Relaxed surfaces of Cs2Ga2B2O7 (P321)

Miller indices refer to the conventional cell with roughly a = 8.8 Å, c = 9.4 Å. A slab's termination, or an adsorbate's site, needn't be the most stable one. Unless it was free, the lattice is the bulk crystal's, which may come from another functional.

A (01-14) slab (30 B, 30 Cs, 30 Ga and 105 O atoms), relaxed in r2SCAN with the first 90 atoms held:
195
Lattice="8.7415 0 0 0 31.7904 0 0 0 29.8209" pbc="T T F"
Ga 4.371 1.91 12.422
Cs 6.929 7.211 12.412
Ga 4.371 12.513 12.403
B 5.819 15.157 12.409
O 4.371 23.106 12.412
Cs 7.594 23.106 12.412
B 5.819 31.056 12.415
O 4.735 0.109 12.475
O 5.615 16.507 12.585
O 7.094 31.55 12.555
O 1.27 0.382 12.754
O 2.721 17.176 12.799
O 0.377 16.759 12.94
O 0 9.672 13
Ga 0 30.863 13.011
Cs 3.092 9.322 13.087
B 1.464 1.672 13.185
O 2.717 2.236 13.154
B 1.459 17.571 13.181
O 5.66 2.838 13.347
Cs 2.759 25.765 13.262
Ga 0 4.2 13.544
O 4.777 19.228 13.455
Ga 4.371 17.433 13.586
O 0.406 2.405 13.674
O 1.289 18.796 13.783
B 5.83 4.062 13.948
B 5.834 19.961 13.945
Cs 7.13 27.658 13.867
Cs 7.462 12.312 14.042
O 7.088 19.397 13.975
O 4.371 11.961 14.129
Ga 4.371 22.561 14.119
O 4.748 4.874 14.19
O 7.092 4.457 14.33
O 5.641 21.251 14.376
O 1.244 5.126 14.544
O 2.723 21.874 14.575
B 1.448 6.476 14.72
Ga 0 9.121 14.727
Cs 2.558 14.422 14.717
Ga 0 19.724 14.707
O 0.365 21.524 14.655
B 1.448 22.368 14.714
O 0 30.317 14.717
Cs 3.224 30.317 14.717
O 0.365 7.32 14.779
O 2.723 6.97 14.859
O 1.244 23.718 14.89
O 5.641 7.593 15.058
O 7.092 24.387 15.104
O 4.748 23.97 15.244
Ga 4.371 6.283 15.315
O 4.371 16.883 15.305
Cs 7.462 16.533 15.392
B 5.834 8.883 15.489
O 7.088 9.447 15.459
B 5.83 24.783 15.486
Cs 7.13 1.186 15.567
O 1.289 10.049 15.651
Ga 4.371 11.411 15.848
O 0.406 26.439 15.76
Ga 0 24.644 15.89
O 4.777 9.616 15.979
O 5.66 26.007 16.087
Cs 2.759 3.079 16.172
B 1.464 27.172 16.249
B 1.459 11.273 16.253
Cs 3.092 19.523 16.347
O 2.717 26.608 16.28
O 0 19.172 16.434
Ga 0 29.772 16.423
O 0.377 12.085 16.494
O 2.721 11.668 16.635
O 1.27 28.462 16.68
O 5.615 12.337 16.849
O 7.094 29.085 16.879
O 4.371 5.738 17.022
Cs 7.594 5.738 17.022
B 5.819 13.687 17.025
Ga 4.371 16.332 17.031
Cs 6.929 21.633 17.022
Ga 4.371 26.935 17.012
O 4.735 28.735 16.959
B 5.819 29.579 17.019
O 4.735 14.531 17.084
O 7.094 14.181 17.164
O 5.615 30.929 17.195
O 1.27 14.804 17.363
O 2.721 31.598 17.409
O 2.763 2.605 8.207
O 0.458 2.114 8.693
B 1.471 2.928 8.718
O 4.794 5.009 9.046
Ga 3.82 3.54 9.285
B 5.971 5.653 9.339
Cs 7.099 29.972 9.303
O 1.551 4.208 9.415
O 7.172 5.033 9.441
O 5.879 7.035 9.585
O 4.471 29.531 9.602
Cs 2.565 31.719 9.731
O 2.836 7.491 9.827
Ga 4.488 8.121 9.762
Ga 0.153 5.256 10.082
B 1.543 7.968 10.136
O 0.548 7.05 10.231
O 2.709 24.535 10.219
O 0.326 24.664 10.289
O 1.38 9.289 10.429
O 4.739 9.702 10.539
B 1.488 23.865 10.468
Ga 0.002 26.383 10.454
O 7.066 26.986 10.484
O 7.104 9.916 10.581
O 5.806 24.952 10.554
Cs 7.378 2.174 10.715
O 4.323 2.609 10.736
B 5.877 26.326 10.792
B 5.889 10.424 10.891
O 1.359 22.625 10.878
Ga 4.247 24.193 11.005
O 1.306 27.42 11.008
Ga 0.033 10.214 11.247
Cs 7.132 18.455 11.201
Ga 4.364 28.837 11.199
O 0.364 12.049 11.329
O 4.859 26.965 11.407
O 5.72 11.583 11.604
B 1.498 12.702 11.62
Cs 2.726 20.447 11.664
B 1.465 28.657 11.667
O 2.715 12.141 11.765
O 8.727 4.798 11.86
Cs 2.978 5.271 11.942
O 1.441 14.111 11.898
O 0.372 29.453 11.85
O 7.111 14.733 12.056
Ga 0.073 15.161 12.127
O 2.716 28.919 12.125
O 5.6 29.695 12.348
O 4.821 14.285 12.577
Cs 3.054 23.601 17.508
O 8.736 24.025 17.576
O 0.354 31.18 17.586
Cs 2.71 8.386 17.717
Ga 8.736 13.47 17.694
B 1.468 0.149 17.796
B 1.477 16.091 17.8
O 2.747 16.621 17.827
O 5.669 17.203 18.003
O 4.848 1.862 18.06
Ga 0.048 18.668 18.182
Ga 4.366 0 18.317
Cs 7.386 10.443 18.35
O 0.425 16.844 18.252
O 1.323 1.407 18.415
Ga 4.253 4.654 18.428
B 5.901 18.498 18.484
O 4.932 19.444 18.466
B 5.878 2.509 18.649
O 1.372 6.207 18.585
O 4.323 26.258 18.704
Cs 7.362 26.695 18.722
O 7.073 1.85 18.943
O 5.811 3.884 18.87
Ga 0.012 2.445 18.964
B 1.501 4.963 18.978
O 7.156 18.765 19.002
O 0.34 4.16 19.147
O 2.722 4.291 19.222
Cs 2.956 13.119 19.204
O 1.287 19.563 19.185
B 1.582 20.931 19.302
O 2.887 21.321 19.31
O 0.027 12.922 19.373
O 0.546 21.82 19.375
Ga 0.195 23.655 19.358
O 5.771 22.065 19.597
Cs 2.565 28.963 19.672
Cs 7.218 15.552 19.95
Ga 4.54 20.7 19.889
O 4.481 31.124 19.927
O 1.601 24.691 20.027
B 5.998 23.339 20.083
O 7.274 23.843 20.129
Cs 7.115 30.661 20.126
Ga 3.816 25.376 20.182
O 4.931 24.058 20.573
Cs 3.071 17.799 20.738
B 1.475 25.975 20.731
O 0.431 26.747 20.749
O 2.751 26.322 21.25
O 4.755 19.758 21.361
Cs 7.491 20.635 21.588

A (21-30) slab (24 B, 24 Cs, 24 Ga and 84 O atoms), relaxed in r2SCAN with the first 64 atoms held:
156
Lattice="9.6779 0 0 0 23.1278 0 0 0 29.4229" pbc="T T F"
O 7.457 4.692 12.362
Cs 0 14.102 12.386
O 7.457 11.775 12.453
O 2.665 10.777 12.649
O 2.665 2.374 12.762
Cs 0 8.743 12.875
O 7.013 19.912 12.984
B 2.422 1.097 13.216
B 7.256 1.102 13.215
Ga 3.048 16.52 13.224
O 4.839 16.52 13.224
Ga 6.63 16.52 13.224
O 2.404 18.246 13.276
O 7.013 22.876 13.267
O 7.013 6.771 13.42
Cs 4.839 8.869 13.528
O 2.221 5.771 13.608
O 2.221 20.575 13.756
O 7.274 14.937 13.913
Cs 4.839 4.089 13.975
O 0.19 11.564 14.177
Ga 1.994 11.564 14.177
Ga 8.055 11.564 14.177
B 2.422 19.282 14.178
B 7.256 19.281 14.183
O 2.665 13.281 14.26
O 7.274 17.908 14.25
O 7.274 1.847 14.37
Cs 0 3.586 14.41
O 2.404 0.834 14.564
O 2.404 15.612 14.692
O 7.457 9.964 14.857
Cs 4.839 21.734 15.03
Ga 1.623 6.608 15.131
Ga 7.684 6.608 15.131
O 9.488 6.608 15.131
B 2.422 14.312 15.139
B 7.256 14.309 15.135
O 2.221 8.345 15.168
O 7.457 12.952 15.223
Cs 0 22.362 15.248
O 7.457 20.035 15.314
O 2.665 19.037 15.51
O 2.665 10.634 15.623
Cs 0 17.003 15.736
O 7.013 5.044 15.846
Ga 3.048 1.652 16.085
O 4.839 1.652 16.085
Ga 6.63 1.652 16.085
O 2.404 3.378 16.137
O 7.013 8.008 16.128
B 2.422 9.357 16.077
B 7.256 9.362 16.076
O 7.013 15.031 16.281
Cs 4.839 17.129 16.389
O 2.221 14.031 16.469
O 2.221 5.707 16.617
O 7.274 0.069 16.774
Cs 4.839 12.349 16.836
B 2.422 4.414 17.039
B 7.256 4.413 17.044
O 0.19 19.824 17.039
Ga 1.994 19.824 17.039
Ga 8.055 19.824 17.039
Cs 5.181 22.189 7.759
O 7.831 21.106 8.306
O 3.041 20.085 8.609
O 0.419 18.301 8.686
Ga 8.397 18.147 9.04
O 7.823 16.434 9.144
O 9.656 13.055 9.168
Ga 1.993 18.802 9.33
O 2.784 22.4 9.311
O 2.274 15.095 9.395
Cs 9.63 0.083 9.539
B 7.472 20.719 9.509
B 2.638 21.125 9.492
Ga 7.988 13.077 9.728
Ga 1.605 13.491 9.71
O 7.41 19.332 9.885
O 4.848 8.137 9.968
O 2.8 17.342 10.043
O 7.218 11.507 10.081
O 7.121 14.493 10.323
B 7.408 15.872 10.316
O 2.478 10.047 10.376
B 2.483 16.065 10.387
O 7.026 21.578 10.518
Ga 6.482 8.177 10.64
Ga 3.224 8.437 10.6
O 2.003 20.484 10.644
O 2.316 12.365 10.898
O 0.215 3.296 10.997
O 7.323 6.654 11.037
B 2.466 11.055 11.325
Cs 4.84 19.181 11.322
O 2.605 5.077 11.357
B 7.253 10.985 11.358
O 7.07 9.624 11.513
O 7.32 16.562 11.483
Ga 8.253 3.267 11.682
Ga 1.855 3.48 11.657
O 2.377 15.672 11.695
O 2.556 7.399 11.891
O 7.566 1.673 11.961
Cs 9.534 18.478 12.113
O 9.461 21.437 12.2
Ga 7.647 21.499 12.245
O 2.123 0.123 12.294
B 2.456 6.074 12.303
B 7.281 6.061 12.291
Cs 4.885 13.56 12.311
Ga 1.59 21.484 12.265
O 7.454 3.019 16.959
O 2.677 21.528 17.07
O 7.135 10.117 17.226
O 2.25 0.728 17.436
O 2.5 9.134 17.429
Cs 9.548 11.821 17.49
O 7.454 18.172 17.587
O 9.483 14.987 17.909
Ga 7.674 14.878 18.019
O 7.32 21.167 18.021
B 2.249 22.535 17.964
B 6.968 22.527 17.978
Ga 1.592 14.795 18.079
O 7.404 5.065 18.193
Cs 4.827 6.422 18.219
O 2.543 16.342 18.171
O 2.617 4.235 18.353
O 2.656 18.721 18.359
O 7.069 13.217 18.541
Cs 0.232 6.266 18.75
Ga 3.209 10.14 18.836
Cs 9.354 1.516 18.923
Ga 6.319 10.262 18.863
O 6.917 16.272 18.919
B 2.228 17.502 18.942
B 7.263 17.653 18.88
O 4.828 9.309 19.045
O 6.416 23.125 19.028
O 3.768 11.979 19.18
O 1.833 22.328 19.204
Cs 4.312 1.907 19.375
B 2.426 12.234 19.429
O 1.864 13.47 19.373
O 1.736 11.017 19.594
Cs 4.992 20.416 19.698
B 7.135 12.777 19.886
O 7.086 11.341 20.006
O 7.335 18.358 20.002
O 1.652 17.422 20.13
Cs 0.179 20.035 20.201
Cs 4.663 15.028 20.499
O 7.213 13.581 20.913
Cs 9.053 15.876 21.178

A (21-30) slab (24 B, 24 Cs, 24 Ga and 84 O atoms), relaxed in r2SCAN with the first 64 atoms held:
156
Lattice="9.6779 0 0 0 23.1278 0 0 0 29.4229" pbc="T T F"
O 7.457 4.692 12.362
Cs 0 14.102 12.386
O 7.457 11.775 12.453
O 2.665 10.777 12.649
O 2.665 2.374 12.762
Cs 0 8.743 12.875
O 7.013 19.912 12.984
B 2.422 1.097 13.216
B 7.256 1.102 13.215
Ga 3.048 16.52 13.224
O 4.839 16.52 13.224
Ga 6.63 16.52 13.224
O 2.404 18.246 13.276
O 7.013 22.876 13.267
O 7.013 6.771 13.42
Cs 4.839 8.869 13.528
O 2.221 5.771 13.608
O 2.221 20.575 13.756
O 7.274 14.937 13.913
Cs 4.839 4.089 13.975
O 0.19 11.564 14.177
Ga 1.994 11.564 14.177
Ga 8.055 11.564 14.177
B 2.422 19.282 14.178
B 7.256 19.281 14.183
O 2.665 13.281 14.26
O 7.274 17.908 14.25
O 7.274 1.847 14.37
Cs 0 3.586 14.41
O 2.404 0.834 14.564
O 2.404 15.612 14.692
O 7.457 9.964 14.857
Cs 4.839 21.734 15.03
Ga 1.623 6.608 15.131
Ga 7.684 6.608 15.131
O 9.488 6.608 15.131
B 2.422 14.312 15.139
B 7.256 14.309 15.135
O 2.221 8.345 15.168
O 7.457 12.952 15.223
Cs 0 22.362 15.248
O 7.457 20.035 15.314
O 2.665 19.037 15.51
O 2.665 10.634 15.623
Cs 0 17.003 15.736
O 7.013 5.044 15.846
Ga 3.048 1.652 16.085
O 4.839 1.652 16.085
Ga 6.63 1.652 16.085
O 2.404 3.378 16.137
O 7.013 8.008 16.128
B 2.422 9.357 16.077
B 7.256 9.362 16.076
O 7.013 15.031 16.281
Cs 4.839 17.129 16.389
O 2.221 14.031 16.469
O 2.221 5.707 16.617
O 7.274 0.069 16.774
Cs 4.839 12.349 16.836
B 2.422 4.414 17.039
B 7.256 4.413 17.044
O 0.19 19.824 17.039
Ga 1.994 19.824 17.039
Ga 8.055 19.824 17.039
Cs 5.165 22.178 7.738
O 7.824 21.125 8.299
O 3.031 20.08 8.605
O 0.412 18.286 8.695
Ga 8.387 18.137 9.038
O 7.809 16.427 9.142
O 9.649 13.064 9.169
Ga 1.99 18.792 9.324
O 2.78 22.394 9.312
O 2.276 15.088 9.399
Cs 9.628 0.093 9.535
B 7.469 20.727 9.499
B 2.631 21.119 9.491
Ga 7.983 13.065 9.737
Ga 1.603 13.483 9.708
O 7.402 19.336 9.864
O 4.853 8.075 9.972
O 2.802 17.337 10.039
O 7.212 11.497 10.085
O 7.123 14.488 10.334
B 7.404 15.866 10.319
O 2.501 10.038 10.379
B 2.484 16.06 10.387
O 7.028 21.577 10.518
Ga 6.533 8.185 10.55
Ga 3.244 8.423 10.599
O 2.001 20.478 10.645
O 2.314 12.357 10.894
O 0.215 3.278 10.999
O 7.358 6.662 11.041
B 2.473 11.047 11.322
Cs 4.843 19.176 11.311
O 2.6 5.077 11.358
B 7.241 10.974 11.365
O 7.034 9.623 11.529
O 7.319 16.564 11.483
Ga 8.25 3.271 11.677
Ga 1.855 3.481 11.655
O 2.376 15.673 11.697
O 2.539 7.4 11.889
O 7.566 1.675 11.964
Cs 9.535 18.479 12.104
O 9.461 21.437 12.21
Ga 7.647 21.5 12.243
O 2.125 0.121 12.296
B 2.45 6.078 12.301
B 7.29 6.07 12.285
Cs 4.883 13.551 12.299
Ga 1.591 21.483 12.261
O 7.446 3.017 16.967
O 2.683 21.526 17.08
O 7.137 10.117 17.228
O 2.263 0.728 17.446
O 2.5 9.134 17.431
Cs 9.551 11.819 17.479
O 7.453 18.175 17.593
O 9.483 14.994 17.916
Ga 7.675 14.879 18.016
O 7.326 21.168 18.025
B 2.252 22.536 17.967
B 6.981 22.529 17.98
Ga 1.592 14.792 18.077
O 7.406 5.065 18.194
Cs 4.83 6.438 18.187
O 2.544 16.339 18.185
O 2.617 4.234 18.354
O 2.657 18.719 18.36
O 7.071 13.219 18.546
Cs 0.223 6.3 18.724
Ga 3.207 10.141 18.835
Cs 9.375 1.549 18.916
Ga 6.319 10.26 18.862
O 6.918 16.271 18.922
B 2.226 17.503 18.942
B 7.258 17.651 18.884
O 6.441 0.001 19.036
O 4.827 9.311 19.05
O 3.765 11.982 19.182
O 1.822 22.325 19.203
Cs 4.368 1.961 19.344
B 2.423 12.234 19.43
O 1.861 13.471 19.376
O 1.733 11.018 19.593
Cs 4.987 20.425 19.694
B 7.136 12.773 19.887
O 7.086 11.34 20.006
O 7.322 18.357 20.006
O 1.641 17.432 20.129
Cs 0.161 20.045 20.199
Cs 4.659 15.016 20.494
O 7.213 13.576 20.918
Cs 9.054 15.867 21.176

A (01-13) slab (24 B, 24 Cs, 24 Ga and 84 O atoms), relaxed in r2SCAN with the first 60 atoms held:
156
Lattice="8.7415 0 0 -4.3707 24.6871 0 0 0 28.5877" pbc="T T F"
B 1.448 23.74 12.071
O 0.365 24.575 12.209
Ga 4.371 1.685 12.325
O 5.66 11.406 12.288
O 2.723 24.219 12.256
Cs -1.612 18.394 12.421
O 1.27 0.133 12.512
O 2.717 11.987 12.536
B 1.464 12.551 12.558
Ga 4.371 23.492 12.646
Cs 6.929 6.964 12.81
Ga 0 15.123 12.974
B 1.464 1.378 13.062
O 2.717 1.942 13.084
O 1.27 13.796 13.108
Cs 2.759 20.222 13.199
O 5.66 2.523 13.332
Ga 4.371 12.244 13.295
O 4.735 14.041 13.411
O -1.648 14.397 13.364
B 5.819 14.876 13.549
O 0.406 2.061 13.618
O 0 9.36 13.625
Ga 0 3.861 13.655
Cs 3.092 9.003 13.679
O 5.615 16.203 13.85
B 5.83 3.685 14.045
O 2.721 16.85 14.126
O 0.377 16.421 14.226
Cs -1.147 22.79 14.294
O 4.371 22.79 14.294
O 4.748 4.472 14.361
O 7.092 4.043 14.462
B 1.459 17.208 14.543
O 1.244 4.69 14.738
Cs -1.279 11.89 14.909
Ga 4.371 17.032 14.933
B 1.448 6.018 15.039
O 4.371 11.533 14.963
O 4.777 18.832 14.97
O 2.723 6.496 15.224
O 0.365 6.852 15.177
Ga 0 8.65 15.292
O 1.289 18.37 15.256
Cs 7.13 0.671 15.388
O 5.641 7.097 15.48
O -1.654 18.952 15.504
B -2.907 19.515 15.526
Ga 4.371 5.77 15.614
Cs 2.558 13.929 15.778
Ga 4.371 22.088 15.942
B 5.834 8.342 16.03
O 7.088 8.906 16.052
O -3.1 20.76 16.075
Cs 2.759 2.499 16.167
O 1.289 9.487 16.3
Ga 0 19.208 16.263
O 2.723 21.361 16.332
O 0.365 21.006 16.379
B 1.448 21.84 16.517
O 2.744 2.673 8.17
Cs -1.265 8.391 8.338
O 0.431 2.201 8.638
B 1.471 2.975 8.72
O 4.77 9.238 8.68
Cs 2.737 22.901 8.863
O 4.941 4.859 9.027
O 0.105 22.463 9.141
Ga 3.812 3.529 9.308
O -1.636 17.485 9.312
O 4.721 17.523 9.436
O 1.597 4.193 9.533
O 7.273 5.042 9.516
Cs 3.099 11.172 9.453
B -2.826 16.753 9.541
Cs -1.815 24.591 9.485
B 5.995 5.538 9.601
O 1.448 17.837 9.653
Ga 4.376 19.219 9.724
O 2.713 19.858 9.791
O 5.85 15.49 9.88
Ga 4.531 8.151 10.042
Ga -0.095 16.995 10.017
B 1.521 19.171 10.033
O 5.753 6.75 10.212
Cs -1.614 13.08 10.239
Ga 0.194 5.175 10.294
O -3.075 20.217 10.387
O 0.531 7.001 10.456
O 2.873 7.475 10.538
Cs 7.345 2.093 10.626
B 1.574 7.879 10.601
O 4.315 2.519 10.709
O 0.514 19.757 10.722
Ga 0.002 21.624 10.667
O 1.292 9.229 10.852
O -1.598 9.937 11.145
B -2.905 21.401 11.126
Cs 3.251 15.595 11.256
O 0.112 15.744 11.256
O 4.749 22.191 11.372
O 4.918 9.229 11.598
O -1.651 21.628 11.596
B 5.891 10.168 11.68
Ga 0.05 10.031 11.931
O 1.23 22.391 11.89
O 0.003 4.631 12.037
O 0.405 11.854 12.043
Cs 3.059 5.065 12.124
Cs -1.389 15.843 16.369
O 4.814 9.045 16.641
Ga 4.395 10.863 16.626
O 4.358 16.267 16.56
O 1.23 23.183 16.723
O -1.664 23.915 17.031
B 1.502 10.59 17.079
Cs 7.629 5.186 17.229
O -4.006 23.365 17.249
O 4.452 5.194 17.366
O 2.737 11.029 17.413
B -2.917 24.151 17.494
O 0.374 11.257 17.613
O 5.709 11.662 17.67
O 4.855 1.106 17.912
O -0.029 18.32 17.863
Cs 3.023 18.844 17.925
Ga -0.011 23.928 17.943
O 4.959 13.907 18
B 5.916 12.97 18.057
O 1.288 0.648 18.239
Cs 2.752 7.672 18.277
Ga 4.563 15.705 18.286
Ga 0.17 12.874 18.395
O -1.529 13.336 18.485
B 5.868 1.707 18.571
Ga 4.258 3.903 18.571
O 1.606 13.849 18.656
O 7.064 1.028 18.824
Ga -0.008 1.65 18.88
O 5.797 3.052 18.918
O 1.391 5.422 18.853
Cs -1.664 9.512 18.921
B 1.66 15.227 19.012
O 2.856 15.846 18.993
O -2.729 16.613 19.039
B 1.502 4.142 19.114
Cs -1.8 20.956 19.085
O 0.328 3.342 19.194
Ga -0.552 17.277 19.217
O 2.714 3.431 19.284
O 0.452 15.791 19.316
O 0.094 23.062 19.459
Cs 2.74 22.703 19.706
B -2.859 17.816 19.882
O 4.823 18.555 19.982
O -1.576 18.109 20.416

A (10-10) slab (12 B, 12 Cs, 12 Ga and 42 O atoms), relaxed in r2SCAN with the first 32 atoms held:
78
Lattice="8.7415 0 0 0 9.6779 0 0 0 31.6882" pbc="T T F"
O 7.092 7.013 12.552
O 4.748 7.274 12.907
O 1.244 7.013 13.255
O 5.641 2.404 13.422
O 0.365 2.221 13.767
O 2.723 2.404 14.076
Cs 6.929 0 14.591
B 1.448 2.422 14.588
Ga 4.371 3.048 14.591
O 4.371 4.839 14.591
Cs 7.594 4.839 14.591
Ga 4.371 6.63 14.591
B 1.448 7.256 14.594
O 2.723 7.274 15.107
O 0.365 7.457 15.416
O 5.641 7.274 15.76
O 1.244 2.665 15.928
O 4.748 2.404 16.276
O 7.092 2.665 16.631
Cs 3.092 0 16.807
O 0 0.19 17.115
Ga 0 1.994 17.115
B 5.83 2.422 17.124
B 5.834 7.256 17.121
Ga 0 8.055 17.115
Cs 2.759 4.839 17.383
O 7.088 7.457 17.648
O 4.777 7.013 17.968
O 1.289 7.457 18.28
O 5.66 2.221 18.473
O 0.406 2.665 18.785
O 2.717 2.221 19.104
O 0.283 2.45 8.894
Cs 7.811 9.575 8.936
O 2.675 2.239 9.004
O 4.827 9.608 9.129
O 2.882 6.764 9.384
B 1.384 2.276 9.593
Cs 7.543 4.692 9.569
Ga 3.967 1.345 9.794
Ga 4.17 8.063 9.84
B 1.951 7.518 10.093
O 0.694 7.086 10.441
O 2.486 8.737 10.502
O 5.62 7.328 10.693
O 1.414 2.14 11.003
O 4.718 2.147 11.237
O 7.09 2.285 11.527
Cs 2.878 4.673 11.665
Ga 0.01 1.626 12.043
B 5.833 2.263 12.063
B 5.83 7.207 12.054
Ga 0.001 7.72 12.066
O 8.545 9.502 12.128
Cs 3.033 9.612 12.992
Cs 6.899 4.841 19.016
B 1.49 2.444 19.619
B 1.505 7.239 19.615
O 4.431 9.487 19.559
Ga 4.363 1.611 19.663
Ga 4.402 7.691 19.688
Cs 7.479 0.047 19.995
O 2.747 6.954 20.101
O 0.398 7.291 20.457
O 5.744 7.001 20.796
O 1.302 2.523 21.003
O 4.681 2.374 21.281
O 7.024 2.662 21.276
Ga 8.59 3.359 21.633
Ga 8.28 6.572 21.833
B 5.796 2.787 22.018
B 5.765 7.514 22.125
O 0.204 4.976 22.252
Cs 3.495 5.155 22.598
O 7.072 7.503 22.705
O 4.706 7.941 22.762
O 5.711 3.212 23.249
Cs 3.903 0.75 23.636

A (10-10) slab (18 B, 18 Cs, 18 Ga and 63 O atoms), relaxed in r2SCAN with the first 35 atoms held:
117
Lattice="8.7415 0 0 0 9.6779 0 0 0 39.2586" pbc="T T F"
O 7.092 2.665 16.631
Cs 3.092 0 16.807
O 0 0.19 17.115
Ga 0 1.994 17.115
B 5.83 2.422 17.124
B 5.834 7.256 17.121
Ga 0 8.055 17.115
Cs 2.759 4.839 17.383
O 7.088 7.457 17.648
O 4.777 7.013 17.968
O 1.289 7.457 18.28
O 5.66 2.221 18.473
O 0.406 2.665 18.785
O 2.717 2.221 19.104
Cs 7.13 4.839 19.37
Ga 4.371 1.623 19.638
B 1.464 2.422 19.632
B 1.459 7.256 19.629
Ga 4.371 7.684 19.638
O 4.371 9.488 19.638
Cs 7.462 0 19.946
O 2.721 7.013 20.122
O 0.377 7.274 20.477
O 5.615 7.013 20.825
O 1.27 2.404 20.992
O 4.735 2.221 21.337
O 7.094 2.404 21.646
Cs 2.558 0 22.162
B 5.819 2.422 22.159
Ga 0 3.048 22.162
O 0 4.839 22.162
Cs 3.224 4.839 22.162
Ga 0 6.63 22.162
B 5.819 7.256 22.164
O 7.094 7.274 22.677
Cs 7.786 0.016 8.822
O 0.229 2.545 8.873
O 4.876 9.547 8.872
O 2.575 2.089 9.025
O 2.963 6.914 9.417
B 1.302 2.289 9.591
Cs 7.613 4.768 9.692
Ga 4.402 8.033 9.719
Ga 3.759 1.004 9.771
B 2.115 7.771 10.099
O 0.844 7.426 10.429
O 2.772 8.976 10.477
O 5.771 7.279 10.623
O 1.286 2.22 11.014
O 4.621 1.779 11.199
O 6.971 2.202 11.526
Cs 3.022 4.602 11.509
B 5.695 2.06 12.019
B 5.969 7.194 11.993
Ga 8.663 1.68 12.085
Ga 0.09 7.797 12.092
O 8.602 9.555 12.3
O 7.241 6.917 12.425
O 4.907 7.355 12.855
Cs 2.965 0.081 13.124
O 1.314 7.014 13.244
O 5.459 2.216 13.373
O 0.325 2.283 13.807
O 2.646 2.81 14.068
O 4.711 4.858 14.413
Ga 4.467 6.624 14.511
B 1.399 2.587 14.6
Ga 4.395 3.106 14.577
Cs 7.678 4.874 14.579
B 1.517 7.205 14.59
Cs 6.914 0.024 14.659
O 2.8 7.161 15.095
O 0.452 7.457 15.426
O 5.649 7.292 15.762
O 1.242 2.693 15.964
O 4.741 2.436 16.27
O 4.744 7.393 23.009
O 1.268 7.284 23.338
O 5.607 2.682 23.502
O 0.39 2.405 23.815
O 2.738 2.518 24.176
Cs 7.502 9.64 24.324
O 4.514 0.14 24.613
B 1.488 2.064 24.557
Ga 4.404 1.914 24.676
B 1.457 7.421 24.698
Ga 4.412 8.023 24.717
Cs 6.951 4.963 24.947
O 2.728 7.513 25.218
O 0.382 7.367 25.545
O 1.311 1.321 25.68
O 5.68 7.431 25.902
Cs 1.806 4.688 26.117
O 4.818 2.49 26.438
O 7.202 2.06 26.493
Ga 0.114 1.465 27.117
B 6.051 2.329 27.137
B 5.983 7.28 27.241
Ga 0.113 7.724 27.372
O 7.241 6.86 27.605
Cs 3.173 0.009 27.689
O 0.001 9.479 27.79
O 4.064 4.906 27.878
O 1.004 2.733 28.075
O 1.677 6.968 28.174
O 5.034 7.533 28.22
Ga 4.169 3.216 28.398
O 5.895 2.551 28.484
Ga 3.654 6.454 28.665
O 2.955 2.441 29.423
B 1.523 2.49 29.385
B 1.522 7.014 29.648
Cs 7.755 4.656 30.087
O 2.772 6.75 30.21
O 0.356 7.255 30.17
O 0.764 2.306 30.428
Cs 7.779 0.039 30.666
